Relaxed point defects in As2P2S7 (P21/c)

Each is one defect in a periodic cell, named by the atoms that it adds and removes. Nearby atoms may have rearranged, and its site needn't be the most stable one. Unless it was free, the lattice is the bulk crystal's, which may come from another functional.

Ge in place of one As atom (As15GeP16S56, charge -1), loosely relaxed in r2SCAN+rVV10:
88
Lattice="1.0794 8.308 -11.1766 -1.0794 8.308 11.1766 11.753 8.308 -0.2095" pbc="T T T"
S 3.595 10.85 -9.162
S 1.258 8.064 -9.072
S 7.269 12.673 -8.552
S 9.737 14.886 -7.977
Ge 2.448 9.502 -7.57
P 8.36 13.631 -7.084
S 9.398 12.228 -5.898
S 7.235 14.547 -5.789
S 11.281 17.965 -5.83
S 5.802 10.52 -5.546
S 3.561 12.744 -5.489
S 1.358 6.837 -5.436
P 2.179 5.55 -4.255
As 8.362 8.885 -4.313
P 4.612 11.368 -4.282
P 2.23 13.884 -4.331
As 8.311 17.198 -4.297
As 10.179 15.503 -3.806
S 0.826 12.605 -3.469
S 3.244 10.058 -3.447
S 0.81 4.286 -3.318
S 6.716 8.076 -2.955
S 9.022 10.619 -2.995
S 8.992 18.913 -2.965
S 6.676 16.376 -2.933
S 3.273 6.447 -2.76
S 5.589 12.342 -2.754
S 3.209 14.814 -2.779
S 11.473 16.759 -2.426
S 9.109 14.145 -2.337
As 2.078 11.377 -2.024
As 2.097 3.022 -1.931
As 3.974 4.696 -1.451
P 7.786 7.133 -1.463
P 10.093 9.729 -1.474
P 10.085 17.993 -1.483
As 3.872 13.103 -1.436
P 7.747 15.422 -1.448
S 8.815 8.542 -0.287
S 10.862 11.048 -0.289
S 8.82 16.811 -0.282
S 10.896 19.291 -0.3
S 6.654 6.226 -0.172
S 6.622 14.54 -0.138
S 5.078 18.719 -0.09
S 5.104 10.407 -0.02
S 0.862 5.624 0.099
S 2.927 8.104 0.1
S 0.984 13.798 0.068
S 2.92 16.399 0.083
P 3.891 17.896 1.239
P 1.663 6.91 1.297
P 3.977 9.501 1.276
As 7.783 11.876 1.308
P 1.632 15.201 1.276
As 7.817 20.142 1.266
As 9.726 21.815 1.741
As 9.703 13.502 1.847
S 0.269 8.144 2.236
S 2.619 10.771 2.172
S 8.411 10.122 2.618
S 8.481 18.42 2.597
S 6.154 12.724 2.659
S 4.986 16.967 2.728
S 2.754 5.994 2.785
S 5.057 8.536 2.75
S 2.753 14.351 2.789
S 10.938 12.201 3.236
S 10.984 20.559 3.156
S 8.629 14.907 3.271
As 1.554 9.394 3.629
As 3.428 7.711 4.115
P 9.491 10.99 4.14
As 3.326 16.146 4.061
P 9.573 19.336 4.083
P 7.234 13.659 4.154
S 8.248 12.222 5.319
S 10.348 18.032 5.287
S 6.116 14.571 5.444
S 4.549 10.402 5.539
S 0.361 6.87 5.638
S 2.36 12.694 5.69
P 3.418 11.295 6.844
As 9.172 15.531 7.398
S 2.079 10.004 7.739
S 4.515 12.244 8.316
S 8.079 14.164 8.843
S 10.426 16.788 8.81

Ge in place of one As atom (As15GeP16S56, charge +1), loosely relaxed in r2SCAN+rVV10:
88
Lattice="1.0794 8.308 -11.1766 -1.0794 8.308 11.1766 11.753 8.308 -0.2095" pbc="T T T"
S 1.016 8.055 -9.172
S 3.315 10.88 -9.094
S 7.144 12.621 -8.505
S 9.596 14.838 -7.94
Ge 2.306 9.314 -7.833
P 8.252 13.553 -7.033
As 4.16 7.848 -6.947
S 0.939 10.199 -6.213
S 9.325 12.155 -5.887
S 7.119 14.418 -5.71
S 1.27 6.898 -5.472
S 5.811 10.488 -5.488
S 3.598 12.752 -5.401
P 2.089 5.614 -4.268
As 8.062 17.078 -4.27
P 4.659 11.373 -4.209
P 2.241 13.864 -4.241
As 10.048 15.481 -3.883
S 0.698 4.378 -3.34
S 3.33 10.05 -3.328
S 0.884 12.564 -3.316
S 8.885 10.497 -3.136
S 8.75 18.879 -3.058
S 6.69 7.86 -2.992
S 3.162 6.559 -2.787
S 6.564 16.2 -2.815
S 5.659 12.361 -2.694
S 3.224 14.817 -2.703
S 11.366 16.847 -2.638
S 9.146 14.102 -2.33
As 1.981 3.151 -1.923
As 2.176 11.364 -1.887
P 9.988 9.726 -1.585
P 9.984 18.041 -1.63
As 3.84 4.855 -1.442
P 7.766 7.053 -1.424
As 3.97 13.123 -1.374
P 7.793 15.343 -1.389
S 10.733 11.152 -0.493
S 10.796 19.358 -0.474
S 8.733 8.576 -0.33
S 8.833 16.83 -0.333
S 6.63 6.204 -0.097
S 6.779 14.416 0.008
S 0.827 5.803 0.067
S 2.96 8.208 0.139
S 5.165 10.476 0.074
S 0.865 13.784 0.124
S 2.769 16.423 0.13
S 4.86 18.796 0.074
P 1.661 7.037 1.313
As 7.994 11.714 1.254
P 1.507 15.183 1.283
P 3.691 17.893 1.328
As 7.683 20.111 1.297
P 4.02 9.566 1.354
As 9.543 13.732 1.481
As 9.57 21.781 1.755
S 0.284 8.261 2.275
S 2.67 10.837 2.265
S 9.133 10.121 2.512
S 11.296 12.731 2.619
S 8.373 18.372 2.591
S 2.741 6.059 2.776
S 5.083 8.569 2.82
S 6.475 12.271 2.861
S 2.517 14.394 2.906
S 4.725 17.021 2.882
S 10.869 20.516 3.12
S 8.594 14.852 3.215
As 1.578 9.463 3.706
P 10.256 11.348 3.685
As 3.427 7.736 4.148
P 9.49 19.274 4.072
P 7.578 13.361 4.219
S 9.06 12.133 5.216
S 10.296 17.968 5.249
S 4.482 10.434 5.644
S 0.334 6.807 5.714
S 2.303 12.743 5.731
S 6.499 14.011 5.685
As 7.244 16.978 6.817
P 3.343 11.347 6.927
As 9.169 15.408 7.465
S 1.973 10.079 7.807
S 4.409 12.311 8.413
S 10.38 16.804 8.794
S 8.138 14.096 9.005

Ge in place of one As atom (As15GeP16S56, atomic moments summing to 0.6 μB), loosely relaxed in r2SCAN+rVV10:
88
Lattice="1.0794 8.308 -11.1766 -1.0794 8.308 11.1766 11.753 8.308 -0.2095" pbc="T T T"
S 3.644 10.728 -8.998
S 1.282 8.107 -8.924
S 7.21 12.677 -8.513
S 9.678 14.891 -7.957
As 2.603 9.332 -7.539
P 8.312 13.635 -7.051
S 9.354 12.234 -5.868
S 7.195 14.566 -5.762
S 11.371 18.023 -5.789
S 5.567 10.223 -5.668
S 1.333 6.866 -5.479
S 3.516 12.648 -5.513
As 8.339 17.243 -4.362
P 2.16 5.581 -4.295
As 8.384 8.956 -4.284
P 4.573 11.248 -4.333
P 2.344 13.941 -4.306
As 10.088 15.468 -3.769
S 0.787 4.335 -3.352
S 3.198 10.057 -3.332
S 0.94 12.763 -3.304
S 6.59 16.517 -3.091
S 5.799 12.208 -2.994
S 9.01 18.921 -2.98
S 6.754 8.123 -2.924
S 9.084 10.651 -2.94
S 3.516 14.917 -2.944
S 3.259 6.506 -2.818
S 8.876 14.158 -2.36
S 11.347 16.652 -2.303
As 2.087 3.088 -1.969
As 2.198 11.501 -1.889
Ge 4.211 13.165 -1.611
P 7.524 15.496 -1.578
As 3.952 4.787 -1.5
P 7.823 7.14 -1.455
P 10.152 9.722 -1.446
P 9.969 17.947 -1.444
S 6.237 14.602 -0.379
S 8.877 8.526 -0.264
S 8.568 16.813 -0.3
S 6.685 6.224 -0.173
S 10.94 11.012 -0.237
S 10.788 19.202 -0.226
S 5.017 18.683 -0.054
S 5.182 10.421 0.014
S 0.95 5.585 0.073
S 2.996 8.1 0.083
S 0.769 13.901 0.079
S 2.815 16.386 0.07
P 3.895 17.764 1.241
P 1.725 6.897 1.267
P 4.027 9.504 1.279
As 7.875 11.877 1.318
P 1.573 15.183 1.278
As 7.752 20.134 1.308
As 9.646 21.813 1.759
As 9.797 13.51 1.861
S 0.301 8.119 2.172
S 2.638 10.761 2.152
S 8.487 10.144 2.641
S 6.229 12.746 2.634
S 8.427 18.416 2.638
S 2.68 14.25 2.743
S 4.996 16.777 2.69
S 2.782 5.987 2.779
S 5.077 8.539 2.771
S 10.925 20.565 3.161
S 11.008 12.229 3.284
S 8.703 14.918 3.265
As 1.552 9.379 3.589
As 3.428 7.711 4.116
P 7.293 13.678 4.139
As 3.392 15.946 4.083
P 9.534 19.339 4.113
P 9.552 11.031 4.175
S 8.29 12.255 5.34
S 10.345 18.051 5.306
S 6.159 14.608 5.41
S 4.55 10.437 5.526
S 0.403 6.871 5.645
S 2.351 12.719 5.67
P 3.42 11.328 6.834
As 9.18 15.574 7.385
S 2.065 10.048 7.722
S 4.508 12.278 8.312
S 8.103 14.178 8.818
S 10.471 16.804 8.788
